Relaxed point defects in NiRu3As6P2 (P2/m)

Each is one defect in a periodic cell, named by the atoms that it adds and removes. Nearby atoms may have rearranged, and its site needn't be the most stable one. Unless it was free, the lattice is the bulk crystal's, which may come from another functional.

One interstitial He atom (As12HeNi2P4Ru6), relaxed in r2SCAN with the lattice free:
25
Lattice="0 6.0924 0 5.3041 -9.1385 -0.0156 10.7921 -15.2309 -12.1868" pbc="T T T"
Ni 10.863 -12.185 -12.183
Ni 16.023 -18.277 -12.15
As 14.42 -19.926 -11.375
As 14.42 -16.628 -11.375
As 11.595 -15.231 -9.874
As 11.675 -12.185 -9.926
Ru 8.188 -10.713 -9.119
Ru 8.188 -7.564 -9.119
P 9.847 -12.185 -8.331
P 9.79 -9.139 -8.3
As 7.161 -7.609 -6.909
As 7.161 -4.575 -6.909
Ru 5.404 -6.092 -6.079
Ru 5.415 -3.046 -6.099
As 8.958 -13.707 -5.275
As 8.958 -10.663 -5.275
P 6.312 -9.139 -3.907
P 6.328 -6.092 -3.862
Ru 7.934 -10.6 -3.069
Ru 7.934 -7.677 -3.069
As 4.52 -3.046 -2.373
As 4.517 -6.092 -2.281
He 2.932 -3.046 -0.801
As 1.626 -1.347 -0.775
As 1.626 1.347 -0.775
